Relaxed surfaces of Ca3SrO6 (P4/nmm)

Miller indices refer to the conventional cell with roughly a = 3.4 Å, c = 22.5 Å. A slab's termination, or an adsorbate's site, needn't be the most stable one. Unless it was free, the lattice is the bulk crystal's, which may come from another functional.

A (001) slab (6 Ca, 12 O and 2 Sr atoms), relaxed in r2SCAN+rVV10 with the first 10 atoms held:
20
Lattice="3.3944 0 0 0 3.3944 0 0 0 36.5006" pbc="T T F"
O 0.849 0.849 12.399
O 2.546 2.546 14.201
Sr 0.849 0.849 15.013
O 2.546 2.546 15.689
O 0.849 0.849 17.932
Ca 2.546 2.546 17.964
Ca 0.849 0.849 20.306
O 2.546 2.546 20.312
O 0.849 0.849 22.69
Ca 2.546 2.546 22.695
O 2.546 2.546 7.684
Ca 0.849 0.849 8.507
O 2.546 2.546 9.183
O 0.849 0.849 10.916
Ca 2.546 2.546 11.641
Ca 0.849 0.849 25.042
O 2.546 2.546 25.077
O 0.849 0.849 27.311
Sr 2.546 2.546 27.942
O 0.849 0.849 28.803

A (001) slab (6 Ca, 12 O and 2 Sr atoms), relaxed in r2SCAN+rVV10 with the first 10 atoms held:
20
Lattice="3.3944 0 0 0 3.3944 0 0 0 36.5845" pbc="T T F"
O 2.546 2.546 12.48
O 0.849 0.849 14.723
Ca 2.546 2.546 14.755
Ca 0.849 0.849 17.098
O 2.546 2.546 17.104
O 0.849 0.849 19.481
Ca 2.546 2.546 19.487
Ca 0.849 0.849 21.829
O 2.546 2.546 21.861
O 0.849 0.849 24.104
O 0.849 0.849 7.695
Ca 2.546 2.546 8.515
O 0.849 0.849 9.195
O 2.546 2.546 11.001
Sr 0.849 0.849 11.799
Sr 2.546 2.546 24.786
O 0.849 0.849 25.584
O 2.546 2.546 27.39
Ca 0.849 0.849 28.069
O 2.546 2.546 28.89

A (001) slab (12 Ca, 24 O and 4 Sr atoms), relaxed in r2SCAN+rVV10 with the first 22 atoms held:
40
Lattice="3.3944 0 0 0 3.3944 0 0 0 59.4037" pbc="T T F"
O 0.849 0.849 17.932
Ca 2.546 2.546 17.964
Ca 0.849 0.849 20.306
O 2.546 2.546 20.312
O 0.849 0.849 22.69
Ca 2.546 2.546 22.695
Ca 0.849 0.849 25.038
O 2.546 2.546 25.07
O 0.849 0.849 27.313
Sr 2.546 2.546 27.989
O 0.849 0.849 28.801
O 2.546 2.546 30.603
Ca 0.849 0.849 31.354
O 2.546 2.546 32.093
O 0.849 0.849 33.812
Ca 2.546 2.546 34.551
O 0.849 0.849 35.302
O 2.546 2.546 37.104
Sr 0.849 0.849 37.916
O 2.546 2.546 38.592
O 0.849 0.849 40.835
Ca 2.546 2.546 40.867
O 2.546 2.546 7.683
Ca 0.849 0.849 8.506
O 2.546 2.546 9.183
O 0.849 0.849 10.917
Ca 2.546 2.546 11.642
O 0.849 0.849 12.4
O 2.546 2.546 14.205
Sr 0.849 0.849 15.015
O 2.546 2.546 15.687
Ca 0.849 0.849 43.211
O 2.546 2.546 43.217
O 0.849 0.849 45.597
Ca 2.546 2.546 45.603
Ca 0.849 0.849 47.949
O 2.546 2.546 47.983
O 0.849 0.849 50.216
Sr 2.546 2.546 50.846
O 0.849 0.849 51.708
